Relaxed structures from a DFT study of Sb on Si's site at the Lomer edge dislocation in Si (Fd-3m)

They can include metastable forms and reference structures, such as a clean host or a free molecule. Learned potentials proposed many of the starting structures, and made any amorphous part.

The defect in the dipole's cell (SbSi559, net moment 1 μB), relaxed in r2SCAN:
560
Lattice="19.118 -19.3038 -1.9265 19.1181 19.3038 1.9234 0 0 15.3992" pbc="T T T"
Si 19.205 -17.246 0.001
Si 21.221 -15.866 -0.001
Si 17.402 -15.83 0.003
Si 15.893 -11.679 0
Si 19.63 -11.738 -0.001
Si 23.47 -11.735 -0.002
Si 12.125 -11.556 0
Si 25.45 -10.374 -0.001
Si 10.193 -10.292 -0.001
Si 14.049 -10.293 -0.001
Si 17.783 -10.319 -0.001
Si 21.553 -10.346 -0.001
Si 8.275 -6.473 0
Si 12.116 -6.472 -0.001
Si 15.826 -6.309 -0.001
Si 19.528 -6.196 0
Si 23.387 -6.173 0.001
Si 27.322 -6.063 0.011
Si 31.302 -6.064 0.01
Si 10.195 -5.238 -0.001
Si 6.493 -5.023 0
Si 13.899 -5.022 -0.001
Si 17.578 -4.815 -0.001
Si 21.39 -4.807 0
Si 25.275 -4.744 0.007
Si 33.352 -4.741 0.007
Si 9.007 -1.245 -0.001
Si 11.388 -1.244 0
Si 5.417 -0.765 0
Si 14.976 -0.764 -0.001
Si 1.55 -0.708 0.001
Si 18.838 -0.707 0
Si 22.699 -0.665 0.005
Si 35.92 -0.663 0.002
Si 26.598 -0.494 0.04
Si 32.011 -0.498 0.038
Si 29.316 -4.674 0.131
Si 18.854 -18.591 1.924
Si 17.585 -14.478 1.927
Si 21.398 -14.495 1.924
Si 19.536 -13.103 1.925
Si 23.399 -13.137 1.923
Si 15.825 -12.992 1.924
Si 10.194 -9.011 1.924
Si 14.05 -9.009 1.924
Si 17.782 -8.984 1.924
Si 21.55 -8.956 1.924
Si 25.443 -8.944 1.928
Si 29.312 -8.933 1.925
Si 8.262 -7.747 1.925
Si 12.126 -7.746 1.924
Si 15.894 -7.622 1.924
Si 19.627 -7.563 1.925
Si 23.468 -7.572 1.926
Si 27.369 -7.497 1.937
Si 10.197 -3.992 1.924
Si 6.586 -3.722 1.925
Si 13.808 -3.721 1.924
Si 17.39 -3.459 1.924
Si 21.209 -3.437 1.925
Si 25.149 -3.344 1.928
Si 33.474 -3.34 1.929
Si 8.508 -2.478 1.924
Si 11.885 -2.478 1.924
Si 4.99 -2.099 1.925
Si 15.404 -2.097 1.924
Si 19.196 -2.049 1.924
Si 23.047 -2.018 1.926
Si 35.578 -2.018 1.925
Si 27.037 -1.892 1.926
Si 31.58 -1.894 1.927
Si 7.944 1.895 1.925
Si 12.449 1.895 1.924
Si 3.943 2.022 1.926
Si 16.445 2.024 1.925
Si 20.297 2.057 1.925
Si 24.077 2.117 1.938
Si 34.536 2.118 1.935
Si 27.619 2.48 1.923
Si 30.997 2.48 1.923
Si 10.197 3.11 1.925
Si 6.049 3.342 1.925
Si 14.342 3.344 1.924
Si 18.285 3.439 1.924
Si 22.097 3.475 1.929
Si 25.693 3.722 1.923
Si 32.922 3.724 1.923
Si 29.308 3.995 1.923
Si 8.258 7.481 1.925
Si 12.131 7.482 1.924
Si 16.036 7.569 1.924
Si 19.874 7.566 1.924
Si 23.61 7.623 1.924
Si 27.379 7.747 1.923
Si 10.196 8.922 1.926
Si 14.059 8.93 1.925
Si 17.952 8.958 1.924
Si 21.721 8.985 1.923
Si 25.454 9.01 1.923
Si 23.684 12.993 1.923
Si 16.12 13.131 1.927
Si 19.981 13.107 1.924
Si 18.12 14.497 1.925
Si 21.932 14.488 1.924
Si 29.309 -3.103 1.954
Si 19.202 -17.247 3.848
Si 21.219 -15.867 3.848
Si 17.393 -15.839 3.848
Si 15.892 -11.68 3.849
Si 19.631 -11.736 3.849
Si 23.469 -11.736 3.85
Si 12.125 -11.555 3.849
Si 10.193 -10.291 3.849
Si 14.049 -10.292 3.849
Si 17.783 -10.319 3.849
Si 21.554 -10.346 3.849
Si 8.275 -6.472 3.849
Si 12.117 -6.471 3.849
Si 15.827 -6.309 3.849
Si 19.53 -6.195 3.849
Si 23.393 -6.168 3.849
Si 10.195 -5.238 3.849
Si 6.492 -5.023 3.849
Si 13.899 -5.022 3.849
Si 17.58 -4.815 3.849
Si 21.394 -4.807 3.849
Si 9.006 -1.245 3.849
Si 11.388 -1.244 3.849
Si 5.415 -0.766 3.85
Si 14.979 -0.764 3.849
Si 18.845 -0.708 3.849
Si 35.908 -0.663 3.849
Si 7.549 0.544 3.849
Si 12.845 0.546 3.849
Si 3.608 0.668 3.85
Si 16.784 0.672 3.849
Si 20.653 0.713 3.848
Si 34.102 0.771 3.848
Si 28.116 1.244 3.846
Si 30.499 1.244 3.847
Si 10.196 4.571 3.849
Si 6.173 4.74 3.85
Si 14.217 4.74 3.849
Si 18.106 4.808 3.849
Si 25.604 5.024 3.848
Si 33.014 5.025 3.848
Si 29.31 5.239 3.849
Si 12.156 6.036 3.85
Si 16.108 6.168 3.849
Si 23.675 6.31 3.848
Si 27.388 6.472 3.848
Si 31.231 6.474 3.848
Si 17.956 10.347 3.849
Si 21.725 10.32 3.849
Si 25.457 10.294 3.848
Si 19.88 11.741 3.849
Si 23.614 11.681 3.848
Si 22.122 15.843 3.849
Si 20.314 17.252 3.849
Si 25.449 -10.377 3.852
Si 27.345 -6.035 3.851
Si 31.276 -6.035 3.85
Si 25.284 -4.743 3.851
Si 33.339 -4.741 3.85
Si 29.312 -4.576 3.863
Si 1.544 -0.709 3.85
Si 22.712 -0.666 3.85
Si 26.651 -0.539 3.851
Si 31.963 -0.539 3.85
Si 24.516 0.77 3.85
Si 21.914 4.826 3.853
Si 8.235 6.034 3.85
Si 19.966 6.203 3.851
Si 14.065 10.357 3.855
Si 16.039 11.732 3.852
Si 12.14 11.804 3.863
Si 18.298 15.868 3.85
Si 18.854 -18.591 5.773
Si 17.584 -14.479 5.769
Si 21.396 -14.497 5.772
Si 19.535 -13.104 5.771
Si 23.397 -13.139 5.772
Si 15.825 -12.993 5.773
Si 10.194 -9.011 5.774
Si 14.05 -9.008 5.774
Si 17.783 -8.983 5.774
Si 21.552 -8.955 5.773
Si 25.448 -8.937 5.773
Si 29.312 -8.928 5.773
Si 8.262 -7.747 5.774
Si 12.126 -7.746 5.774
Si 15.894 -7.622 5.774
Si 19.628 -7.562 5.773
Si 23.47 -7.57 5.773
Si 27.374 -7.485 5.773
Si 10.197 -3.992 5.774
Si 6.586 -3.722 5.774
Si 13.808 -3.72 5.774
Si 17.391 -3.458 5.773
Si 21.213 -3.436 5.773
Si 25.155 -3.342 5.773
Si 33.465 -3.339 5.772
Si 29.308 -3.105 5.773
Si 8.508 -2.478 5.774
Si 11.885 -2.478 5.774
Si 4.989 -2.099 5.775
Si 15.405 -2.097 5.773
Si 19.199 -2.05 5.773
Si 23.053 -2.019 5.774
Si 35.572 -2.019 5.772
Si 27.048 -1.892 5.772
Si 31.568 -1.894 5.772
Si 7.943 1.894 5.774
Si 12.45 1.895 5.774
Si 3.942 2.021 5.774
Si 16.446 2.024 5.773
Si 20.301 2.055 5.773
Si 24.092 2.103 5.773
Si 34.523 2.105 5.772
Si 27.617 2.477 5.772
Si 30.999 2.477 5.773
Si 10.197 3.109 5.774
Si 6.048 3.342 5.774
Si 14.343 3.343 5.773
Si 18.288 3.437 5.773
Si 22.107 3.465 5.773
Si 25.694 3.721 5.773
Si 32.921 3.723 5.772
Si 29.308 3.99 5.772
Si 8.259 7.481 5.775
Si 12.131 7.482 5.775
Si 16.037 7.568 5.776
Si 19.872 7.569 5.773
Si 23.611 7.623 5.773
Si 27.379 7.748 5.773
Si 10.196 8.923 5.776
Si 14.06 8.927 5.778
Si 17.951 8.959 5.774
Si 21.721 8.984 5.773
Si 25.455 9.01 5.773
Si 23.682 12.994 5.773
Si 16.113 13.136 5.775
Si 19.978 13.109 5.774
Si 18.114 14.497 5.774
Si 21.93 14.487 5.773
Si 19.204 -17.246 7.696
Si 21.221 -15.866 7.697
Si 17.402 -15.831 7.693
Si 15.893 -11.68 7.698
Si 19.629 -11.739 7.697
Si 23.468 -11.737 7.696
Si 12.125 -11.556 7.698
Si 25.449 -10.377 7.694
Si 10.192 -10.292 7.699
Si 14.049 -10.293 7.698
Si 17.783 -10.319 7.698
Si 21.553 -10.347 7.697
Si 8.275 -6.472 7.699
Si 12.117 -6.471 7.699
Si 15.827 -6.309 7.698
Si 19.53 -6.195 7.698
Si 23.393 -6.168 7.697
Si 27.345 -6.035 7.695
Si 31.276 -6.035 7.695
Si 10.195 -5.238 7.699
Si 6.492 -5.023 7.699
Si 13.9 -5.022 7.698
Si 17.58 -4.815 7.698
Si 21.394 -4.807 7.698
Si 25.284 -4.742 7.695
Si 33.339 -4.741 7.695
Si 29.311 -4.576 7.684
Si 9.007 -1.245 7.698
Si 11.388 -1.244 7.699
Si 5.415 -0.766 7.699
Si 14.979 -0.764 7.698
Si 1.544 -0.709 7.699
Si 18.845 -0.708 7.698
Si 22.712 -0.666 7.697
Si 35.908 -0.663 7.694
Si 26.65 -0.539 7.694
Si 31.964 -0.539 7.693
Si 7.549 0.544 7.699
Si 12.845 0.546 7.699
Si 3.608 0.668 7.699
Si 16.784 0.672 7.697
Si 20.653 0.713 7.697
Si 24.516 0.77 7.696
Si 34.102 0.771 7.695
Si 28.116 1.243 7.698
Si 30.499 1.244 7.699
Si 10.196 4.57 7.699
Si 6.173 4.739 7.699
Si 14.217 4.74 7.698
Si 18.108 4.805 7.697
Si 21.915 4.825 7.693
Si 25.604 5.024 7.697
Si 33.014 5.025 7.697
Si 29.31 5.239 7.696
Si 8.235 6.033 7.699
Si 12.156 6.035 7.699
Si 16.11 6.165 7.698
Si 19.966 6.202 7.696
Si 23.675 6.31 7.697
Si 27.388 6.472 7.697
Si 31.231 6.473 7.696
Si 17.954 10.349 7.699
Si 21.724 10.32 7.698
Si 25.457 10.294 7.698
Si 14.059 10.366 7.699
Si 16.037 11.734 7.699
Si 19.879 11.741 7.698
Si 23.613 11.681 7.698
Si 12.133 11.818 7.699
Si 22.12 15.844 7.698
Si 18.294 15.869 7.699
Si 20.312 17.251 7.698
Si 18.861 -18.589 9.622
Si 17.584 -14.48 9.622
Si 21.397 -14.496 9.623
Si 19.535 -13.104 9.623
Si 23.399 -13.137 9.622
Si 15.826 -12.992 9.623
Si 10.194 -9.012 9.624
Si 14.05 -9.009 9.623
Si 17.782 -8.984 9.623
Si 21.55 -8.957 9.622
Si 25.443 -8.944 9.618
Si 29.312 -8.932 9.621
Si 8.262 -7.747 9.624
Si 12.126 -7.747 9.623
Si 15.893 -7.622 9.623
Si 19.627 -7.563 9.622
Si 23.467 -7.572 9.62
Si 27.368 -7.497 9.609
Si 10.197 -3.992 9.624
Si 6.586 -3.722 9.624
Si 13.808 -3.72 9.623
Si 17.39 -3.459 9.623
Si 21.209 -3.437 9.622
Si 25.148 -3.344 9.618
Si 33.474 -3.34 9.617
Si 29.308 -3.102 9.592
Si 8.508 -2.478 9.623
Si 11.885 -2.478 9.624
Si 4.99 -2.098 9.624
Si 15.404 -2.097 9.623
Si 19.197 -2.049 9.622
Si 23.047 -2.018 9.621
Si 35.579 -2.017 9.619
Si 27.037 -1.891 9.618
Si 31.58 -1.894 9.617
Si 7.944 1.894 9.624
Si 12.449 1.895 9.623
Si 3.943 2.022 9.624
Si 16.445 2.025 9.622
Si 20.298 2.057 9.621
Si 24.076 2.118 9.608
Si 34.536 2.118 9.608
Si 27.619 2.48 9.621
Si 30.997 2.48 9.622
Si 10.197 3.109 9.623
Si 6.049 3.342 9.624
Si 14.343 3.343 9.623
Si 18.286 3.438 9.623
Si 22.097 3.475 9.616
Si 25.693 3.722 9.622
Si 32.921 3.724 9.622
Si 29.308 3.995 9.622
Si 8.258 7.481 9.623
Si 12.131 7.481 9.623
Si 16.038 7.567 9.621
Si 19.875 7.566 9.622
Si 23.61 7.623 9.622
Si 27.379 7.747 9.622
Si 10.196 8.923 9.622
Si 14.061 8.927 9.619
Si 17.953 8.957 9.622
Si 21.721 8.984 9.622
Si 25.455 9.009 9.622
Si 23.682 12.994 9.622
Si 16.113 13.136 9.623
Si 19.978 13.108 9.623
Si 18.114 14.497 9.623
Si 21.93 14.487 9.623
Si 29.316 -4.672 11.416
Si 19.204 -17.246 11.548
Si 21.221 -15.866 11.548
Si 17.399 -15.833 11.548
Si 15.893 -11.679 11.548
Si 19.63 -11.738 11.548
Si 23.47 -11.735 11.548
Si 12.125 -11.555 11.548
Si 25.45 -10.374 11.547
Si 10.192 -10.292 11.549
Si 14.049 -10.293 11.548
Si 17.783 -10.319 11.548
Si 21.553 -10.346 11.547
Si 8.275 -6.473 11.549
Si 12.116 -6.472 11.548
Si 15.826 -6.31 11.548
Si 19.528 -6.196 11.547
Si 23.387 -6.173 11.545
Si 27.322 -6.062 11.536
Si 31.302 -6.063 11.535
Si 10.195 -5.238 11.548
Si 6.493 -5.023 11.549
Si 13.899 -5.022 11.548
Si 17.578 -4.815 11.548
Si 21.389 -4.807 11.546
Si 25.274 -4.744 11.539
Si 33.352 -4.742 11.538
Si 9.007 -1.245 11.548
Si 11.388 -1.244 11.548
Si 5.417 -0.765 11.549
Si 14.976 -0.764 11.548
Si 1.55 -0.708 11.548
Si 18.838 -0.707 11.546
Si 22.699 -0.665 11.543
Si 35.92 -0.663 11.541
Si 26.598 -0.494 11.505
Si 32.011 -0.498 11.507
Si 7.551 0.545 11.549
Si 12.843 0.546 11.548
Si 3.611 0.669 11.549
Si 16.78 0.673 11.546
Si 20.645 0.715 11.546
Si 24.483 0.795 11.531
Si 34.133 0.794 11.533
Si 28.113 1.247 11.549
Si 30.5 1.247 11.55
Si 10.196 4.571 11.548
Si 6.173 4.74 11.549
Si 14.217 4.74 11.548
Si 18.106 4.807 11.547
Si 21.917 4.823 11.546
Si 25.603 5.024 11.546
Si 33.015 5.026 11.546
Si 29.31 5.24 11.547
Si 8.235 6.034 11.548
Si 12.157 6.035 11.548
Si 16.108 6.168 11.548
Si 19.967 6.201 11.547
Si 23.674 6.311 11.547
Si 27.387 6.472 11.547
Si 31.231 6.474 11.547
Si 17.956 10.347 11.547
Si 21.724 10.319 11.547
Si 25.457 10.293 11.547
Si 14.065 10.357 11.543
Si 16.039 11.731 11.545
Si 19.88 11.74 11.547
Si 23.614 11.681 11.547
Si 12.14 11.805 11.535
Si 22.122 15.843 11.548
Si 18.298 15.868 11.547
Si 20.314 17.252 11.547
Si 18.861 -18.589 13.475
Si 17.584 -14.48 13.474
Si 21.397 -14.496 13.473
Si 19.535 -13.104 13.473
Si 23.399 -13.137 13.473
Si 15.826 -12.991 13.474
Si 10.194 -9.011 13.474
Si 14.05 -9.009 13.473
Si 17.783 -8.983 13.473
Si 21.551 -8.956 13.473
Si 25.446 -8.939 13.473
Si 29.313 -8.935 13.472
Si 8.262 -7.747 13.474
Si 12.126 -7.746 13.473
Si 15.894 -7.622 13.473
Si 19.627 -7.562 13.473
Si 23.469 -7.57 13.473
Si 27.376 -7.492 13.473
Si 10.197 -3.993 13.473
Si 6.589 -3.723 13.474
Si 13.805 -3.722 13.473
Si 17.381 -3.46 13.473
Si 21.186 -3.44 13.473
Si 25.07 -3.367 13.473
Si 33.547 -3.363 13.472
Sb 29.311 -3.025 13.474
Si 8.509 -2.477 13.473
Si 11.884 -2.477 13.474
Si 4.996 -2.098 13.474
Si 15.399 -2.097 13.473
Si 19.182 -2.046 13.472
Si 23.011 -2.014 13.474
Si 35.617 -2.014 13.471
Si 26.798 -1.772 13.471
Si 31.805 -1.787 13.472
Si 7.944 1.895 13.474
Si 12.449 1.895 13.473
Si 3.943 2.022 13.474
Si 16.445 2.024 13.473
Si 20.298 2.057 13.472
Si 24.084 2.112 13.473
Si 34.531 2.115 13.471
Si 27.616 2.482 13.472
Si 31 2.481 13.473
Si 10.197 3.11 13.473
Si 6.049 3.342 13.474
Si 14.343 3.343 13.473
Si 18.286 3.44 13.473
Si 22.101 3.471 13.473
Si 25.692 3.724 13.472
Si 32.923 3.726 13.472
Si 29.308 3.994 13.472
Si 8.258 7.481 13.474
Si 12.131 7.481 13.473
Si 16.036 7.569 13.473
Si 19.874 7.566 13.473
Si 23.61 7.623 13.472
Si 27.378 7.747 13.472
Si 10.196 8.922 13.472
Si 14.059 8.93 13.472
Si 17.952 8.958 13.473
Si 21.721 8.985 13.472
Si 25.454 9.01 13.472
Si 23.684 12.993 13.472
Si 16.12 13.131 13.471
Si 19.981 13.107 13.472
Si 18.12 14.497 13.472
Si 21.933 14.487 13.472
Si 7.551 0.545 15.399
Si 12.843 0.546 15.398
Si 3.611 0.669 15.4
Si 16.78 0.673 15.399
Si 20.644 0.715 15.398
Si 24.483 0.795 15.414
Si 34.133 0.795 15.41
Si 28.113 1.247 15.395
Si 30.5 1.246 15.395
Si 10.196 4.571 15.399
Si 6.173 4.74 15.399
Si 14.217 4.74 15.398
Si 18.107 4.807 15.398
Si 21.917 4.824 15.399
Si 25.603 5.025 15.398
Si 33.016 5.026 15.398
Si 29.31 5.24 15.397
Si 8.235 6.034 15.399
Si 12.157 6.035 15.398
Si 16.108 6.168 15.398
Si 19.967 6.201 15.398
Si 23.674 6.311 15.398
Si 27.387 6.472 15.397
Si 31.231 6.474 15.397
Si 17.956 10.347 15.398
Si 21.724 10.32 15.397
Si 25.457 10.293 15.398
Si 14.061 10.363 15.399
Si 16.038 11.733 15.398
Si 19.88 11.741 15.398
Si 23.613 11.681 15.397
Si 12.133 11.81 15.399
Si 22.131 15.842 15.398
Si 18.323 15.864 15.398
Si 20.328 17.253 15.398
